Relaxed structures from a DFT study of the aqueous equilibrium [In(CH3N5)(OH)(H2O)4]²⁺ ⇌ [In(CH3N5)(OH)2(H2O)3]⁺ + H⁺; ligand, in any protonation state: 5-aminotetrazolate

They can include metastable forms and fragments. Learned potentials proposed many of the starting structures.

A dissolved species (1 C, 12 H, 1 In, 5 N and 5 O atoms, charge +2, singlet), relaxed in B3LYP-D4 in a continuum of water:
24
pbc="F F F"
In 0.46 0.45 0.611
N 0.296 -0.729 -2.78
C -0.712 -1.09 -1.999
N -0.856 -0.791 -0.693
N -2.016 -1.345 -0.27
N -2.588 -1.964 -1.222
N -1.801 -1.825 -2.314
H 0.317 -0.996 -3.759
H 1.035 -0.145 -2.356
O -0.809 2.275 0.233
O 1.84 0.71 -0.9
O -1.14 0.01 2.128
O 1.498 -1.382 1.406
O 1.397 1.585 2.305
H -2.059 -2.243 -3.21
H -0.342 3 -0.217
H -1.213 2.67 1.025
H 2.108 1.639 -0.974
H -0.828 -0.419 2.944
H -1.813 -0.589 1.745
H 1.306 -1.6 2.335
H 2.468 -1.359 1.332
H 2.368 1.636 2.255
H 1.085 2.505 2.373

A dissolved species (1 C, 14 H, 1 In, 5 N and 6 O atoms, charge +2, singlet), relaxed in B3LYP-D4 in a continuum of water:
27
pbc="F F F"
In 0.34 0.183 0.981
N -1.445 0.663 -2.238
C -0.561 -0.319 -2.125
N 0.172 -0.651 -1.044
N 0.946 -1.714 -1.383
N 0.738 -2.044 -2.591
N -0.191 -1.196 -3.084
H -1.991 0.76 -3.09
H -1.727 1.163 -1.392
O -1.557 -1.165 1.484
O 0.956 2.245 -0.03
O 1.272 -1.921 1.511
O 0.544 0.859 2.897
O 2.648 0.24 0.659
O -1.657 1.407 0.577
H -0.523 -1.273 -4.047
H -1.628 -1.353 2.435
H -1.554 -2.037 1.053
H 0.467 2.48 -0.836
H 0.823 2.995 0.575
H 0.652 -2.503 1.983
H 1.487 -2.39 0.683
H -0.3 1.225 3.202
H 3.172 -0.141 1.383
H 2.967 1.151 0.546
H -2.416 1.002 1.03
H -1.631 2.335 0.862

A dissolved species (1 C, 12 H, 1 In, 5 N and 5 O atoms, charge +2, singlet), relaxed in B3LYP-D4 in a continuum of water:
24
pbc="F F F"
In -0.766 -0.417 -0.038
N 2.247 0.567 -1.725
C 2.12 0.999 -0.48
N 1.074 0.779 0.34
N 1.338 1.387 1.519
N 2.471 1.965 1.478
N 2.985 1.743 0.245
H 3.077 0.783 -2.269
H 1.47 0.004 -2.111
O -1.181 0.056 2.12
O -0.23 -0.726 -2.007
O -2.738 -1.482 0.079
O 0.164 -2.272 0.831
O -1.964 1.437 -0.484
H 3.897 2.115 -0.023
H -2.049 0.463 2.288
H -0.514 0.679 2.472
H -0.424 -1.632 -2.29
H -3.248 -1.448 -0.75
H -2.662 -2.426 0.305
H -0.276 -2.626 1.624
H 0.235 -3.017 0.209
H -2.752 1.571 0.071
H -2.272 1.499 -1.405

A dissolved species (1 C, 12 H, 1 In, 5 N and 5 O atoms, charge +2, singlet), relaxed in B3LYP-D4 in a continuum of water:
24
pbc="F F F"
In 0.397 0.494 0.612
N 0.342 -0.749 -2.795
C -0.677 -1.101 -2.024
N -0.866 -0.758 -0.735
N -2.025 -1.326 -0.325
N -2.555 -1.991 -1.27
N -1.74 -1.872 -2.344
H 0.397 -1.065 -3.758
H 1.071 -0.148 -2.384
O -0.872 2.316 0.233
O 1.742 0.797 -0.916
O -1.242 0.035 2.078
O 1.426 -1.321 1.471
O 1.304 1.634 2.317
H -1.962 -2.327 -3.23
H -0.411 3.04 -0.225
H -1.281 2.715 1.021
H 2.484 1.362 -0.654
H -1.879 -0.594 1.682
H -0.949 -0.361 2.916
H 1.434 -1.382 2.442
H 2.352 -1.412 1.189
H 2.235 1.413 2.496
H 1.276 2.6 2.203

A dissolved species (1 C, 12 H, 1 In, 5 N and 5 O atoms, charge +2, singlet), relaxed in B3LYP-D4 in a continuum of water:
24
pbc="F F F"
In 0.023 -0.708 -0.132
N 0.468 2.787 0.266
C -0.789 2.299 0.612
N -1.869 3.011 0.912
N -2.849 2.106 1.116
N -2.4 0.903 0.958
N -1.095 0.986 0.628
H 1.182 2.555 0.963
H 0.455 3.799 0.131
O 1.118 0.721 -1.424
O -1.079 -2.259 0.993
O 1.203 -2.395 -0.957
O -1.419 -1.08 -1.779
O 1.567 -0.656 1.474
H 1.045 1.628 -1.005
H 2.066 0.538 -1.541
H -0.525 -2.953 1.392
H -1.654 -1.928 1.706
H 2.167 -2.261 -0.943
H 0.976 -2.638 -1.872
H -1.093 -0.868 -2.671
H -1.769 -1.987 -1.827
H 2.328 -0.08 1.283
H 1.941 -1.522 1.714

A dissolved species (1 C, 14 H, 1 In, 5 N and 6 O atoms, charge +2, singlet), relaxed in B3LYP-D4 in a continuum of water:
27
pbc="F F F"
In 0.22 1.247 -0.217
N -2.094 -3.921 0.482
C -1.288 -2.879 0.683
N -1.237 -1.749 -0.033
N -0.296 -0.995 0.551
N 0.237 -1.566 1.566
N -0.368 -2.755 1.674
H -2.698 -3.931 -0.335
H -2 -4.767 1.035
O 1.694 0.383 -1.611
O -1.342 0.348 -1.697
O -0.223 2.81 -1.871
O 1.789 3.029 -0.114
O -1.073 2.204 1.048
O 1.855 0.677 1.37
H 1.995 1.385 2.021
H -2.148 0.888 -1.754
H -0.372 2.462 -2.766
H -1.048 1.771 1.915
H 2.318 -0.238 -1.195
H 1.66 3.586 0.672
H 1.627 -0.121 1.886
H 0.526 3.425 -1.943
H -1.626 -0.532 -1.35
H 2.717 2.742 -0.074
H -0.119 -3.41 2.417
H 1.296 -0.095 -2.361

A dissolved species (1 C, 14 H, 1 In, 5 N and 6 O atoms, charge +2, singlet), relaxed in B3LYP-D4 in a continuum of water:
27
pbc="F F F"
In -0.198 0.227 0.937
N 1.628 -1.122 -4.063
C 0.77 -0.791 -3.053
N 1.143 -0.424 -1.82
N -0.025 -0.263 -1.182
N -1.041 -0.521 -1.961
N -0.58 -0.856 -3.155
H 1.239 -1.076 -5.001
H 2.571 -0.75 -3.987
O -0.848 0.743 2.981
O -1.447 2.087 0.318
O 1.095 2.058 1.276
O -0.146 -1.885 1.771
O 2.071 -0.398 0.78
O -2.314 -0.669 0.586
H -0.953 -0.017 3.58
H -0.271 1.378 3.442
H -1.981 2.451 1.046
H -2.079 1.908 -0.399
H 2.029 1.9 1.059
H 0.815 2.832 0.758
H -1.012 -2.18 2.101
H 0.486 -2.042 2.494
H 2.314 -1.252 1.176
H 2.188 -0.512 -0.193
H -3.037 -0.099 0.897
H -2.418 -0.727 -0.388

A dissolved species (1 C, 12 H, 1 In, 5 N and 5 O atoms, charge +2, singlet), relaxed in B3LYP-D4 in a continuum of water:
24
pbc="F F F"
In 0.634 -0.968 0.388
N -0.682 1.814 -1.724
C -1.041 1.745 -0.45
N -0.693 0.81 0.456
N -1.284 1.144 1.632
N -1.964 2.208 1.503
N -1.836 2.608 0.22
H -0.112 1.064 -2.117
H -1.032 2.558 -2.32
O 1.832 -2.609 0.611
O 0.265 -0.97 2.618
O 2.323 0.522 0.618
O -1.251 -2.17 0.002
O 0.829 -0.708 -1.869
H -0.437 -0.323 2.839
H -2.301 3.451 -0.124
H 2.133 -2.912 -0.259
H -0.03 -1.827 2.97
H 3.204 0.149 0.438
H 2.26 1.329 0.078
H -1.08 -3.063 -0.346
H -1.902 -1.769 -0.601
H 1.752 -0.658 -2.178
H 0.415 -1.425 -2.383

A dissolved species (1 C, 14 H, 1 In, 5 N and 6 O atoms, charge +2, singlet), relaxed in B3LYP-D4 in a continuum of water:
27
pbc="F F F"
In 0.118 -0.608 0.364
N -1.349 1.89 -1.806
C -0.071 2.135 -1.348
N 0.574 1.346 -0.468
N 1.812 1.872 -0.328
N 1.901 2.909 -1.092
N 0.741 3.114 -1.747
H -1.681 2.599 -2.458
H -2.029 1.725 -1.061
O 2.315 -0.414 1.126
O -0.314 -2.53 1.334
O -2.084 -0.05 0.692
O -0.923 -0.948 -1.701
O -0.14 0.149 2.543
O 1.421 -1.985 -0.9
H 2.581 0.478 0.8
H 2.417 -0.387 2.092
H -0.244 -3.308 0.752
H -1.185 -2.584 1.765
H -2.314 -0.005 1.635
H -2.742 -0.63 0.275
H -1.687 -1.549 -1.683
H -1.262 -0.088 -2.045
H 0.272 -0.431 3.206
H 0.262 1.024 2.683
H 2.374 -1.83 -0.78
H 1.238 -1.891 -1.85

A dissolved species (1 C, 12 H, 1 In, 5 N and 5 O atoms, charge +2, singlet), relaxed in B3LYP-D4 in a continuum of water:
24
pbc="F F F"
In -0.642 0.765 0.47
N 2.54 -1.054 -0.295
C 1.671 -0.849 -1.276
N 0.467 -0.252 -1.194
N -0.077 -0.262 -2.437
N 0.71 -0.818 -3.265
N 1.809 -1.195 -2.575
H 2.287 -0.777 0.654
H 3.415 -1.537 -0.471
O 0.124 2.667 0.437
O -1.686 -1.176 0.912
O 0.877 0.021 1.987
O -2.246 1.03 -1.098
O -2.128 1.474 2
H -1.442 -1.601 1.752
H 0.785 2.735 -0.269
H -3.099 0.611 -0.889
H 1.266 0.73 2.53
H -2.431 0.811 2.645
H 2.587 -1.67 -3.035
H 0.57 -0.66 2.611
H -1.59 -1.862 0.228
H -1.946 0.632 -1.942
H -1.822 2.236 2.521

A dissolved species (1 C, 12 H, 1 In, 5 N and 5 O atoms, charge +2, singlet), relaxed in B3LYP-D4 in a continuum of water:
24
pbc="F F F"
In 0.333 0.968 0.027
N -1.962 -1.88 -0.755
C -1.401 -1.82 0.446
N -0.528 -0.901 0.899
N -0.216 -1.229 2.177
N -0.838 -2.279 2.532
N -1.585 -2.673 1.477
H -2.603 -2.631 -0.992
H -1.709 -1.183 -1.455
O 1.744 2.552 -0.736
O -0.581 0.554 -2.008
O 1.536 1.058 1.94
O 1.981 -0.358 -0.75
O -1.184 2.217 0.611
H -1.194 1.246 -2.311
H -1.013 3.118 0.3
H 1.633 3.41 -0.289
H 2.493 0.937 1.817
H 2.627 0.071 -1.338
H -2.176 -3.505 1.526
H 0.052 0.414 -2.734
H 1.661 2.739 -1.688
H 1.249 0.327 2.526
H 1.679 -1.154 -1.222

A dissolved species with 12 outer waters (1 C, 36 H, 1 In, 5 N and 17 O atoms, charge +2, singlet), relaxed in B3LYP-D4 in a continuum of water:
60
pbc="F F F"
In 0.223 0.229 -0.547
N 3.25 0.553 -2.41
C 3.222 1.258 -1.283
N 2.204 1.315 -0.399
N 2.599 2.134 0.602
N 3.778 2.57 0.39
N 4.197 2.041 -0.777
H 4.025 0.664 -3.056
H 2.353 0.126 -2.709
O -0.304 0.403 1.574
O 0.613 -0.283 -2.553
O -1.888 -0.587 -0.719
O 1.204 -1.691 0.061
O -0.74 2.19 -0.945
H 5.146 2.26 -1.171
H -0.144 -0.441 2.074
H 0.098 1.168 2.081
H 0.54 -1.252 -2.618
H -2.351 -0.083 -1.438
H -1.97 -1.561 -0.913
H 0.865 -2.014 0.937
H 1.004 -2.387 -0.621
H -1.038 2.687 -0.13
H -1.548 2.048 -1.497
O -3.487 -0.534 1.53
H -2.944 -0.465 0.708
H -4.403 -0.618 1.22
O -1.508 3.496 1.251
H -1.869 4.385 1.115
H -2.207 2.983 1.739
O 6.681 2.642 -1.763
H 6.668 3.018 -2.658
H 7.269 1.872 -1.828
O -2.736 1.208 -2.523
H -3.614 1.514 -2.795
H -2.196 1.074 -3.35
O 0.416 -3.259 -1.957
H -0.501 -3.421 -1.629
H 0.793 -4.131 -2.144
O -2.093 -3.258 -0.874
H -2.24 -3.356 0.1
H -2.873 -3.639 -1.305
O -0.907 0.798 -4.42
H -0.304 0.355 -3.745
H -1.08 0.124 -5.094
O -3.327 2.021 2.597
H -3.059 1.937 3.525
H -3.369 1.095 2.257
O 0.081 -2.097 2.455
H -0.788 -2.553 2.366
H 0.508 -2.415 3.286
O 0.712 2.599 2.652
H 0.007 3.132 2.22
H 1.451 2.584 2.001
O -2.409 -3.07 1.837
H -2.918 -3.691 2.379
H -2.906 -2.216 1.855
O 1.378 -2.898 4.737
H 0.888 -2.71 5.554
H 1.549 -3.852 4.772

A dissolved species with 12 outer waters (1 C, 38 H, 1 In, 5 N and 18 O atoms, charge +2, singlet), relaxed in B3LYP-D4 in a continuum of water:
63
pbc="F F F"
In 0.634 -0.127 0.741
N -1.784 -0.905 -1.845
C -0.705 -1.674 -1.759
N 0.319 -1.56 -0.888
N 1.204 -2.55 -1.164
N 0.783 -3.249 -2.142
N -0.4 -2.734 -2.538
H -2.529 -1.128 -2.518
H -1.911 -0.17 -1.145
O -0.956 -1.376 1.863
O 0.819 1.425 -0.962
O 1.836 -2.159 1.718
O 1.047 0.986 2.454
O 2.919 -0.058 0.3
O -1.471 0.893 0.45
H -0.957 -3.136 -3.339
H -1.088 -0.965 2.751
H -0.743 -2.327 2.024
H 1.747 1.742 -1.117
H 0.298 2.243 -0.785
H 2.453 -1.751 2.368
H 2.397 -2.511 1.007
H 0.326 0.834 3.096
H 3.398 -0.067 1.152
H 3.226 0.755 -0.183
H -2.131 0.791 1.176
H -1.393 1.865 0.303
O 3.379 4.296 0.633
H 2.593 4.059 1.187
H 4.128 4.308 1.248
O 3.388 2.178 -1.066
H 3.941 2.31 -1.872
H 3.476 2.984 -0.495
O 1.117 3.578 1.99
H 0.94 4.04 2.823
H 1.1 2.592 2.206
O -3.821 -1.691 -3.752
H -4.626 -2.067 -3.316
H -4.147 -1.067 -4.418
O 4.926 2.546 -3.313
H 4.393 2.707 -4.108
H 5.466 1.771 -3.536
O 3.294 -0.304 3.096
H 3.734 -0.125 3.94
H 2.48 0.272 3.054
O -0.136 -3.943 2.355
H 0.732 -3.518 2.172
H -0.271 -4.569 1.627
O -3.383 0.912 2.455
H -4.083 0.242 2.413
H -3.847 1.765 2.465
O -0.707 3.454 0.01
H -0.101 3.686 0.761
H -1.049 4.28 -0.361
O -2.043 -3.617 -4.519
H -2.746 -2.937 -4.36
H -1.728 -3.456 -5.422
O -1.254 0.24 4.042
H -1.438 -0.028 4.954
H -2.102 0.578 3.674
O -5.934 -2.815 -2.43
H -6.351 -3.54 -2.922
H -6.662 -2.206 -2.231

A dissolved species (1 C, 11 H, 1 In, 5 N and 5 O atoms, charge +1, singlet), relaxed in B3LYP-D4 in a continuum of water:
23
pbc="F F F"
In 0.246 -0.476 -1.085
N 0.212 2.362 1.193
C -0.25 1.223 1.687
N -0.352 0.049 1.032
N -0.86 -0.856 1.899
N -1.08 -0.322 3.033
N -0.712 0.976 2.934
H 0.494 2.353 0.194
H 0.225 3.204 1.758
O 2.284 -1.007 -0.128
O -2.01 -0.273 -1.545
O 0.67 -1.517 -2.823
O 0.632 1.561 -1.393
O -0.336 -2.561 -0.255
H -0.729 -2.445 0.634
H 1.37 1.684 -2.009
H -2.247 -0.663 -2.403
H 0.902 -0.883 -3.518
H 2.892 -1.433 -0.757
H -2.305 0.653 -1.594
H -1.011 -3.012 -0.789
H 2.763 -0.23 0.208
H -0.797 1.614 3.727

A dissolved species (1 C, 9 H, 1 In, 5 N and 4 O atoms, charge +1, singlet), relaxed in B3LYP-D4 in a continuum of water:
20
pbc="F F F"
In 0.247 -0.717 1.122
N 0.756 1.526 -1.532
C -0.432 0.936 -1.526
N -0.886 0.053 -0.614
N -2.141 -0.309 -0.975
N -2.481 0.294 -2.042
N -1.44 1.077 -2.412
H 0.997 2.196 -2.255
H 1.396 1.324 -0.746
O 1.218 -2.232 -0.331
O 1.916 0.453 0.847
O -0.84 0.811 2.459
O -0.563 -2.151 2.311
H -0.199 -3.016 2.065
H 2.017 1.074 1.585
H 1.042 -3.163 -0.109
H -0.791 0.612 3.41
H -1.485 1.662 -3.248
H -0.516 1.723 2.366
H 2.186 -2.153 -0.377

A dissolved species (1 C, 11 H, 1 In, 5 N and 5 O atoms, charge +1, singlet), relaxed in B3LYP-D4 in a continuum of water:
23
pbc="F F F"
In 0.421 -0.315 -1.105
N -0.026 2.442 1.221
C -0.422 1.256 1.658
N -0.338 0.09 0.988
N -0.857 -0.873 1.783
N -1.248 -0.383 2.89
N -0.99 0.944 2.845
H 0.399 2.468 0.273
H -0.119 3.267 1.805
O 2.376 -0.974 -0.069
O -1.78 0.056 -1.719
O 0.997 -1.082 -2.938
O 1.017 1.689 -1.196
O -0.432 -2.402 -0.521
H 0.228 -3.112 -0.591
H 0.874 2.051 -2.083
H -1.996 -0.327 -2.586
H 0.631 -1.971 -3.053
H 2.264 -1.452 0.77
H -1.993 1.002 -1.795
H -0.694 -2.372 0.423
H 2.909 -1.561 -0.632
H -1.219 1.556 3.63

A dissolved species (1 C, 11 H, 1 In, 5 N and 5 O atoms, charge +1, singlet), relaxed in B3LYP-D4 in a continuum of water:
23
pbc="F F F"
In 0.404 -0.292 -1.11
N -0.025 2.487 1.192
C -0.364 1.296 1.664
N -0.268 0.121 1.012
N -0.728 -0.842 1.842
N -1.095 -0.344 2.954
N -0.878 0.989 2.877
H -0.108 3.316 1.771
H 0.383 2.508 0.238
O 2.377 -0.976 -0.12
O -1.801 0.145 -1.662
O 0.942 -1.086 -2.942
O 1.003 1.709 -1.229
O -0.503 -2.349 -0.495
H 0.104 -3.093 -0.648
H 0.889 2.051 -2.127
H -2.312 -0.661 -1.847
H 0.483 -1.927 -3.084
H 2.282 -1.437 0.731
H -1.893 0.695 -2.459
H -0.678 -2.337 0.469
H 2.884 -1.582 -0.687
H -1.098 1.608 3.659

A dissolved species (1 C, 11 H, 1 In, 5 N and 5 O atoms, charge +1, singlet), relaxed in B3LYP-D4 in a continuum of water:
23
pbc="F F F"
In 1.353 -0.185 0.477
N -3.621 0.403 -1.779
C -2.522 0.661 -1.007
N -1.451 -0.137 -0.912
N -0.625 0.552 -0.112
N -1.147 1.689 0.258
N -2.35 1.796 -0.288
H -4.464 0.909 -1.522
H -3.781 -0.575 -2.008
O 2.146 0.898 -1.369
O 0.689 -1.906 -0.867
O 1.405 1.824 1.547
O 3.21 -0.748 1.1
O 0.322 -1.143 2.281
H 3.055 0.642 -1.603
H 1.62 0.773 -2.178
H 0.633 -2.767 -0.418
H -0.234 -1.665 -1.122
H 0.527 2.243 1.413
H 1.534 1.77 2.509
H 3.394 -1.65 0.794
H -0.547 -1.542 2.102
H 0.851 -1.841 2.703

A dissolved species (1 C, 13 H, 1 In, 5 N and 6 O atoms, charge +1, singlet), relaxed in B3LYP-D4 in a continuum of water:
26
pbc="F F F"
In 1.019 0.742 0.056
N -3.54 -2.307 0.214
C -2.335 -1.813 -0.205
N -1.667 -0.821 0.394
N -0.604 -0.643 -0.403
N -0.612 -1.471 -1.412
N -1.696 -2.227 -1.325
H -3.772 -3.238 -0.123
H -3.762 -2.157 1.195
O -0.597 2.516 0.094
O 2.142 -0.729 -1.442
O -0.052 0.557 2.186
O 2.463 2.115 0.491
O 0.778 1.678 -2.088
O 2.159 -0.884 1.322
H -0.359 3.196 0.746
H -1.485 2.218 0.353
H 1.423 -1.223 -1.889
H 2.642 -0.292 -2.15
H -0.306 1.417 2.558
H -0.896 0.111 1.944
H 3.065 1.744 1.153
H 1.609 1.821 -2.569
H 0.367 2.555 -2.002
H 1.647 -1.183 2.091
H 2.369 -1.683 0.812

A dissolved species (1 C, 13 H, 1 In, 5 N and 6 O atoms, charge +1, singlet), relaxed in B3LYP-D4 in a continuum of water:
26
pbc="F F F"
In 0.757 -0.302 0.364
N -1.482 0.98 -2.204
C -1.955 0.938 -0.914
N -1.273 0.426 0.129
N -2.046 0.633 1.221
N -3.121 1.241 0.849
N -3.11 1.45 -0.482
H -2.166 1.318 -2.878
H -1.028 0.116 -2.507
O 1.339 1.716 1.42
O -0.12 -2.513 0.614
O 0.482 -1.312 -1.765
O 1.307 1.361 -1.285
O 0.089 -0.397 2.638
O 2.633 -1.091 0.522
H 1.976 2.229 0.897
H 1.733 1.614 2.302
H 0.483 -3.092 1.11
H -0.96 -2.543 1.102
H 0.328 -2.265 -1.651
H 1.251 -1.233 -2.353
H 0.523 1.547 -1.845
H 1.991 1.051 -1.901
H -0.84 -0.071 2.586
H 0.029 -1.306 2.974
H 3.182 -0.498 1.057

A dissolved species (1 C, 13 H, 1 In, 5 N and 6 O atoms, charge +1, singlet), relaxed in B3LYP-D4 in a continuum of water:
26
pbc="F F F"
In -0.351 0.567 0.47
N 1.791 -1.95 -1.04
C 0.696 -1.683 -1.746
N -0.261 -0.795 -1.422
N -1.201 -0.844 -2.39
N -0.885 -1.698 -3.284
N 0.298 -2.241 -2.91
H 1.952 -1.371 -0.197
H 2.494 -2.588 -1.399
O -0.873 0.537 2.912
O -1.364 -1.505 1.159
O 0.605 1.932 -1.242
O 0.243 2.789 1.343
O 1.552 -0.055 0.984
O -2.265 1.259 0.21
H 0.756 -2.957 -3.473
H -1.582 1.167 3.12
H -0.115 0.828 3.445
H -1.378 -1.482 2.13
H -0.856 -2.299 0.925
H 0.181 1.857 -2.112
H 0.54 2.87 -0.997
H -0.405 3.089 2.001
H 1.085 2.748 1.825
H 1.575 -0.297 1.921
H -2.233 2.119 -0.234

A dissolved species (1 C, 9 H, 1 In, 5 N and 4 O atoms, charge +1, singlet), relaxed in B3LYP-D4 in a continuum of water:
20
pbc="F F F"
In -0.104 -0.682 0.961
N 1.002 2.368 -0.672
C -0.081 1.798 -1.183
N -0.666 0.657 -0.766
N -1.742 0.434 -1.558
N -1.852 1.357 -2.428
N -0.831 2.223 -2.222
H 1.365 3.233 -1.062
H 1.454 1.9 0.128
O 0.397 -2.243 -0.573
O 1.553 0.483 1.279
O 0.712 -2.25 2.44
O -1.926 -1.054 1.796
H -0.201 -2.291 -1.339
H -0.714 3.053 -2.805
H 0.45 -3.147 -0.217
H 1.949 0.326 2.15
H 0.208 -3.081 2.473
H 1.638 -2.51 2.295
H -2.612 -0.575 1.306

A dissolved species (1 C, 13 H, 1 In, 5 N and 6 O atoms, charge +1, singlet), relaxed in B3LYP-D4 in a continuum of water:
26
pbc="F F F"
In 0.15 -0.781 -0.538
N -1.74 1.87 1.078
C -0.379 2.041 0.973
N 0.461 1.118 0.465
N 1.69 1.686 0.474
N 1.583 2.881 0.95
N 0.303 3.146 1.279
H -2.013 0.957 1.449
H -2.209 2.636 1.557
O 2.501 -0.614 -0.814
O 1.056 -1.897 1.395
O -1.554 -1.174 1.075
O -1.84 0.268 -1.369
O 0.585 0.151 -2.64
O -0.13 -2.562 -1.495
H 2.693 0.24 -0.361
H 2.989 -1.29 -0.317
H 1.504 -2.727 1.161
H 1.727 -1.369 1.859
H -1.21 -1.795 1.739
H -2.365 -1.577 0.723
H -2.584 -0.351 -1.449
H -2.14 0.956 -0.737
H -0.073 0.826 -2.872
H 1.453 0.578 -2.727
H -0.456 -3.215 -0.858

A dissolved species with 12 outer waters (1 C, 35 H, 1 In, 5 N and 17 O atoms, charge +1, singlet), relaxed in B3LYP-D4 in a continuum of water:
59
pbc="F F F"
In 0.357 -0.252 -0.883
N -0.145 2.534 1.382
C -0.278 1.323 1.931
N -0.08 0.132 1.331
N -0.298 -0.818 2.27
N -0.606 -0.286 3.388
N -0.6 1.047 3.211
H -0.16 2.528 0.346
H -0.608 3.309 1.859
O 2.523 0.264 -0.426
O -1.741 -1.151 -0.947
O 0.781 -0.637 -2.945
O -0.376 1.711 -1.209
O 1.108 -2.319 -0.589
H 1.195 -2.636 0.35
H -0.045 2.022 -2.072
H -1.833 -1.571 -1.837
H 0.755 0.223 -3.401
H 3.039 -0.181 -1.155
H -2.362 -0.379 -0.932
H 0.615 -3.034 -1.07
H 2.806 -0.166 0.428
H -0.852 1.723 3.98
O 1.128 -3.201 1.944
H 0.488 -2.492 2.185
H 0.571 -3.969 1.668
O -2.332 4.159 2.758
H -2.876 3.427 2.367
H -2.907 4.938 2.773
O -1.247 -2.256 -3.384
H -1.668 -2.213 -4.255
H -0.463 -1.622 -3.391
O 3.122 -0.977 1.89
H 4.056 -1.21 2.006
H 2.644 -1.827 1.924
O 3.432 -0.867 -2.689
H 2.454 -0.886 -2.905
H 3.696 -1.796 -2.614
O 2.954 2.783 -1.61
H 2.818 1.986 -1.053
H 2.625 3.52 -1.074
O -1.374 2.953 4.996
H -1.748 3.527 4.279
H -0.643 3.462 5.38
O -0.285 -4.262 -1.857
H 0.267 -4.866 -2.377
H -0.717 -3.659 -2.515
O -3.668 2.007 1.746
H -3.426 1.249 2.299
H -3.384 1.758 0.831
O -0.443 -5.18 0.82
H -0.519 -4.865 -0.106
H -1.354 -5.213 1.15
O -2.919 1.301 -0.792
H -3.501 1.621 -1.497
H -1.982 1.59 -1.037
O 1.127 2.231 -3.626
H 1.048 2.963 -4.255
H 1.832 2.5 -2.99

A dissolved species with 12 outer waters (1 C, 37 H, 1 In, 5 N and 18 O atoms, charge +1, singlet), relaxed in B3LYP-D4 in a continuum of water:
62
pbc="F F F"
In -0.67 -0.658 0.188
N -2.584 2.083 1.686
C -1.239 2.21 1.623
N -0.376 1.269 1.18
N 0.857 1.825 1.267
N 0.729 3.025 1.725
N -0.556 3.32 1.956
H -2.949 1.129 1.683
H -3.07 2.755 2.272
O 1.632 -1.079 -0.064
O 0.106 -1.701 2.154
O -2.613 -0.859 1.602
O -2.593 0.176 -0.867
O 0.046 0.364 -1.812
O -1.161 -2.504 -0.647
H 2.141 -0.499 -0.651
H 1.918 -2.005 -0.28
H 0.342 -2.63 1.895
H 0.939 -1.253 2.457
H -2.48 -1.267 2.491
H -3.248 -1.428 1.117
H -3.233 -0.513 -1.123
H -2.521 0.849 -1.577
H -0.579 1.051 -2.151
H 0.91 0.835 -1.684
H -0.727 -3.207 -0.129
O 2.204 -0.156 2.963
H 2.003 0.57 2.336
H 3.074 -0.485 2.688
O -0.795 4.343 -1.152
H -0.893 4.293 -0.187
H 0.179 4.338 -1.309
O 0.481 -4.158 1.115
H 0.531 -5.002 1.587
H 1.263 -4.122 0.513
O 2.451 -3.587 -0.651
H 2.287 -3.729 -1.624
H 3.393 -3.76 -0.502
O -1.848 -1.809 4.06
H -2.074 -2.726 4.279
H -1.015 -1.867 3.536
O -1.814 2.22 -2.475
H -1.486 3.031 -2.001
H -1.994 2.482 -3.389
O -0.285 -2.143 -3.148
H -0.016 -1.219 -2.98
H -0.647 -2.402 -2.255
O 1.811 -3.844 -3.246
H 1.068 -3.181 -3.284
H 2.486 -3.51 -3.856
O 1.949 4.268 -1.56
H 2.325 4.859 -2.23
H 2.304 4.58 -0.687
O 2.385 1.566 -1.119
H 2.332 2.49 -1.453
H 2.062 1.648 -0.195
O -3.802 -2.32 -0.468
H -4.335 -3.107 -0.652
H -2.845 -2.582 -0.585
O 2.662 4.898 0.99
H 2.034 4.238 1.383
H 3.545 4.594 1.248
